Relaxed crystal structures

CdRh2S4 (Fd-3m), relaxed in r2SCAN+rVV10:
{"group": "Fd-3m", "origin": 2, "cell": {"a": 10.164}, "sites": [["Cd", "8a", 0.125, 0.125, 0.125], ["Rh", "16d", 0.5, 0.5, 0.5], ["S", "32e", 0.2675, 0.2675, 0.2675]]}

Lu2SnSe4 (Fd-3m), relaxed in r2SCAN+rVV10:
{"group": "Fd-3m", "origin": 2, "cell": {"a": 11.805}, "sites": [["Sn", "8a", 0.125, 0.125, 0.125], ["Lu", "16d", 0.5, 0.5, 0.5], ["Se", "32e", 0.2629, 0.2629, 0.2629]]}

MgSb2Se4 (Fd-3m), relaxed in r2SCAN+rVV10:
{"group": "Fd-3m", "origin": 2, "cell": {"a": 11.614}, "sites": [["Mg", "8a", 0.125, 0.125, 0.125], ["Sb", "16d", 0.5, 0.5, 0.5], ["Se", "32e", 0.2535, 0.2535, 0.2535]]}
